Relaxed crystal structures

Ti4NbBi4 (I4/m), relaxed in r2SCAN:
{"group": "I4/m", "cell": {"a": 10.678, "c": 3.69}, "sites": [["Ti", "8h", 0.3189, 0.3899, 0], ["Nb", "2a", 0, 0, 0], ["Bi", "8h", 0.0668, 0.2856, 0]]}
